Relaxed surfaces of Zn3Pd13 (I4/mmm)

Miller indices refer to the conventional cell with roughly a = 5.5 Å, c = 15.5 Å. A slab's termination, or an adsorbate's site, needn't be the most stable one. Unless it was free, the lattice is the bulk crystal's, which may come from another functional.

A (102) slab (52 Pd and 12 Zn atoms), relaxed in RPBE:
64
Lattice="5.6147 0 0 0 19.3147 0 0 0 21.1642" pbc="T T F"
Pd 1.402 11.992 7.142
Pd 4.212 11.992 7.142
Pd 0 14.408 7.135
Pd 1.383 2.318 7.154
Pd 4.232 2.318 7.154
Pd 0 4.745 7.183
Pd 2.807 4.752 7.156
Pd 1.406 7.21 7.183
Pd 4.208 7.21 7.183
Zn 0 9.588 7.235
Pd 2.807 9.583 7.172
Pd 1.415 16.82 7.17
Pd 4.2 16.82 7.17
Zn 0 19.235 7.233
Pd 2.807 19.212 7.155
Zn 2.807 14.386 7.255
Pd 1.405 0.704 9.42
Pd 4.21 0.704 9.42
Zn 0 3.127 9.384
Pd 2.807 3.125 9.44
Zn 2.807 7.956 9.415
Pd 0 12.785 9.425
Pd 0 17.603 9.442
Zn 2.807 17.607 9.411
Pd 1.392 5.554 9.465
Pd 4.223 5.554 9.465
Pd 0 7.953 9.456
Pd 1.413 10.357 9.456
Pd 4.202 10.357 9.456
Pd 2.807 12.777 9.469
Pd 1.409 15.206 9.46
Pd 4.206 15.206 9.46
Pd 0 1.505 11.695
Pd 2.807 1.497 11.739
Pd 1.395 3.925 11.708
Pd 4.22 3.925 11.708
Zn 0 6.327 11.749
Pd 2.807 6.33 11.708
Pd 1.415 8.729 11.7
Pd 4.199 8.729 11.7
Pd 0 11.158 11.724
Pd 1.403 13.579 11.744
Pd 4.212 13.579 11.744
Pd 2.807 15.994 11.722
Pd 1.399 18.391 11.704
Pd 4.216 18.391 11.704
Zn 2.807 11.156 11.78
Zn 0 15.99 11.753
Zn 2.807 4.694 13.929
Zn 2.807 14.362 13.931
Zn 0 19.211 13.909
Pd 1.405 2.291 14.022
Pd 4.21 2.291 14.022
Pd 0 4.7 13.992
Pd 1.401 7.073 13.981
Pd 4.214 7.073 13.981
Pd 0 9.531 14.009
Pd 2.807 9.538 13.981
Pd 1.425 11.964 14.01
Pd 4.19 11.964 14.01
Pd 0 14.386 14.009
Pd 1.393 16.777 13.994
Pd 4.222 16.777 13.994
Pd 2.807 19.19 14.03

A (102) slab with H added as an adsorbate (1 H, 52 Pd and 12 Zn atoms), relaxed in RPBE with the first 32 atoms held:
65
Lattice="5.6147 0 0 0 19.3147 0 0 0 21.1642" pbc="T T F"
Pd 1.383 2.318 5.904
Pd 4.232 2.318 5.904
Pd 0 4.745 5.933
Pd 2.807 4.752 5.906
Pd 1.406 7.21 5.933
Pd 4.208 7.21 5.933
Pd 2.807 9.583 5.922
Pd 1.402 11.992 5.892
Pd 4.212 11.992 5.892
Pd 0 14.408 5.885
Pd 1.415 16.82 5.92
Pd 4.2 16.82 5.92
Pd 2.807 19.212 5.905
Zn 0 9.588 5.985
Zn 2.807 14.386 6.005
Zn 0 19.235 5.983
Zn 0 3.127 8.134
Pd 1.405 0.704 8.17
Pd 4.21 0.704 8.17
Pd 2.807 3.125 8.19
Pd 1.392 5.554 8.215
Pd 4.223 5.554 8.215
Pd 0 7.953 8.206
Zn 2.807 7.956 8.165
Pd 1.413 10.357 8.206
Pd 4.202 10.357 8.206
Pd 0 12.785 8.175
Pd 2.807 12.777 8.219
Pd 1.409 15.206 8.21
Pd 4.206 15.206 8.21
Pd 0 17.603 8.192
Zn 2.807 17.607 8.161
Pd 0.002 1.522 10.45
Pd 2.81 1.511 10.493
Pd 1.397 3.935 10.463
Pd 4.222 3.937 10.462
Zn 0.001 6.336 10.503
Pd 2.806 6.346 10.457
Pd 1.409 8.743 10.466
Pd 4.203 8.74 10.46
Pd 0.003 11.174 10.485
Zn 2.806 11.168 10.544
Pd 1.407 13.597 10.496
Pd 4.213 13.592 10.499
Zn 0.005 16.007 10.504
Pd 2.812 16.011 10.473
Pd 1.403 18.406 10.455
Pd 4.219 18.406 10.456
Pd 0.007 4.706 12.749
Zn 2.813 4.706 12.68
Pd 1.405 7.079 12.741
Pd 4.223 7.068 12.743
Zn 2.815 14.402 12.681
Pd 4.23 16.804 12.75
Zn 0.007 19.227 12.661
Pd 1.41 2.304 12.785
Pd 4.215 2.305 12.784
Pd 0.029 9.539 12.782
Pd 2.808 9.542 12.776
Pd 1.442 12.01 12.775
Pd 4.209 12.007 12.8
Pd 0.006 14.421 12.758
Pd 1.399 16.807 12.751
Pd 2.815 19.21 12.787
H 4.251 10.343 13.578

A (102) slab with H added as an adsorbate (1 H, 52 Pd and 12 Zn atoms), relaxed in RPBE with the first 32 atoms held:
65
Lattice="5.6147 0 0 0 19.3147 0 0 0 21.1642" pbc="T T F"
Pd 1.383 2.318 5.904
Pd 4.232 2.318 5.904
Pd 0 4.745 5.933
Pd 2.807 4.752 5.906
Pd 1.406 7.21 5.933
Pd 4.208 7.21 5.933
Pd 2.807 9.583 5.922
Pd 1.402 11.992 5.892
Pd 4.212 11.992 5.892
Pd 0 14.408 5.885
Pd 1.415 16.82 5.92
Pd 4.2 16.82 5.92
Pd 2.807 19.212 5.905
Zn 0 9.588 5.985
Zn 2.807 14.386 6.005
Zn 0 19.235 5.983
Zn 0 3.127 8.134
Pd 1.405 0.704 8.17
Pd 4.21 0.704 8.17
Pd 2.807 3.125 8.19
Pd 1.392 5.554 8.215
Pd 4.223 5.554 8.215
Pd 0 7.953 8.206
Zn 2.807 7.956 8.165
Pd 1.413 10.357 8.206
Pd 4.202 10.357 8.206
Pd 0 12.785 8.175
Pd 2.807 12.777 8.219
Pd 1.409 15.206 8.21
Pd 4.206 15.206 8.21
Pd 0 17.603 8.192
Zn 2.807 17.607 8.161
Pd 0 1.527 10.449
Pd 2.807 1.515 10.494
Pd 1.395 3.94 10.463
Pd 4.22 3.94 10.463
Zn 0 6.339 10.504
Pd 2.807 6.351 10.458
Pd 1.414 8.745 10.46
Pd 4.2 8.745 10.46
Pd 0 11.179 10.484
Pd 1.402 13.597 10.499
Pd 4.212 13.597 10.499
Zn 0 16.014 10.505
Pd 2.807 16.013 10.476
Pd 1.4 18.41 10.456
Pd 4.215 18.41 10.456
Zn 2.807 11.172 10.559
Pd 0 4.713 12.75
Zn 2.807 4.718 12.679
Pd 1.399 7.09 12.743
Pd 4.216 7.09 12.743
Pd 0 9.541 12.748
Zn 2.807 14.393 12.682
Zn 0 19.233 12.662
Pd 1.405 2.312 12.786
Pd 4.209 2.312 12.786
Pd 2.807 9.534 12.811
Pd 1.397 12.006 12.819
Pd 4.217 12.006 12.819
Pd 0 14.431 12.753
Pd 1.393 16.814 12.753
Pd 4.222 16.814 12.753
Pd 2.807 19.219 12.789
H 2.807 11.169 13.586
